Relaxed surfaces of TiMo2C2 (P-3m1)

Miller indices refer to the conventional cell with roughly a = 3.0 Å, c = 7.3 Å. A slab's termination, or an adsorbate's site, needn't be the most stable one. Unless it was free, the lattice is the bulk crystal's, which may come from another functional.

A (10-12) slab (12 C, 12 Mo and 6 Ti atoms), relaxed in r2SCAN:
30
Lattice="3.0008 0 0 0 8.9839 0 0 0 25.3839" pbc="T T F"
C 1.5 4.394 7.248
C 1.5 7.587 7.322
Ti 0 6.003 7.43
Mo 0 3.021 7.477
Mo 0 8.98 7.551
Mo 1.5 1.362 9.525
C 0 2.917 9.461
Ti 1.5 4.491 9.545
C 0 6.029 9.511
Mo 1.5 7.514 9.511
C 1.5 1.402 11.61
Ti 0 2.959 11.621
C 1.5 4.525 11.649
Mo 0 6.006 11.63
Mo 0 8.912 11.64
Mo 1.5 4.509 13.744
C 0 8.896 13.735
Ti 1.5 1.477 13.763
C 0 3.034 13.774
Mo 1.5 7.415 13.753
Ti 0 8.93 15.839
C 1.5 1.52 15.923
Mo 0 3.074 15.858
Mo 0 5.907 15.873
C 1.5 7.392 15.873
Mo 1.5 4.44 17.833
Mo 1.5 1.416 17.907
Ti 1.5 7.417 17.954
C 0 0.043 18.136
C 0 5.834 18.062

A (10-11) slab (12 C, 12 Mo and 6 Ti atoms), relaxed in r2SCAN:
30
Lattice="3.0008 0 0 1.5004 7.775 0 0 0 28.5574" pbc="T T F"
C 3.001 0.701 7.709
Mo 1.5 2.083 7.717
Ti 3.001 7.002 8.215
C 1.5 5.461 8.425
Mo 3.001 4.159 8.944
Mo 3.001 1.2 9.846
C 3.001 7.545 10.228
Ti 1.5 6.067 10.658
C 3.001 4.545 10.973
Mo 1.5 3.126 11.413
Mo 1.5 0.318 12.266
C 1.5 6.676 12.681
Ti 3.001 5.174 13.066
C 1.5 3.668 13.427
Mo 3.001 2.263 13.841
Mo 1.5 7.207 14.716
C 3.001 5.802 15.13
Ti 1.5 4.296 15.492
C 3.001 2.794 15.876
Mo 1.5 1.377 16.292
Mo 3.001 6.344 17.145
C 1.5 4.925 17.585
Ti 3.001 3.402 17.9
C 1.5 1.925 18.33
Mo 3.001 0.495 18.712
Mo 1.5 5.31 19.614
C 3.001 4.009 20.132
Ti 1.5 2.468 20.342
C 3.001 0.993 20.848
Mo 3.001 7.386 20.841

A (10-13) slab (12 C, 12 Mo and 6 Ti atoms), relaxed in r2SCAN:
30
Lattice="3.0008 0 0 1.5004 10.6995 0 0 0 24.8334" pbc="T T F"
Mo 3.001 2.172 7.496
C 1.5 3.554 7.549
Ti 3.001 5.07 8.027
C 1.5 6.634 8.233
Mo 3.001 7.951 8.737
Mo 1.5 0.055 9.116
C 3.001 1.587 9.373
Ti 1.5 3.15 9.788
C 3.001 4.657 10.067
Mo 1.5 6.115 10.366
Mo 1.5 8.919 10.952
C 3.001 10.404 11.164
Ti 3.001 1.211 11.503
C 1.5 2.748 11.833
Mo 3.001 4.215 12.117
Mo 3.001 7.054 12.717
C 1.5 8.52 13.001
Ti 3.001 10.058 13.33
C 3.001 0.864 13.67
Mo 1.5 2.349 13.881
Mo 1.5 5.154 14.467
C 3.001 6.612 14.767
Ti 1.5 8.119 15.046
C 3.001 9.682 15.46
Mo 3.001 0.515 15.717
Mo 3.001 3.318 16.096
C 1.5 4.634 16.601
Ti 3.001 6.199 16.806
C 1.5 7.715 17.285
Mo 3.001 9.097 17.338

A (0001) slab (4 C, 4 Mo and 2 Ti atoms), relaxed in r2SCAN:
10
Lattice="3.0008 0 0 -1.5004 2.5987 0 0 0 26.9785" pbc="T T F"
Mo 1.5 0.866 7.338
C 0 1.732 8.503
Ti 0 0 9.818
C 1.5 0.866 11.102
Mo 0 1.732 12.295
Mo 1.5 0.866 14.684
C 0 1.732 15.877
Ti 0 0 17.16
C 1.5 0.866 18.475
Mo 0 1.732 19.64
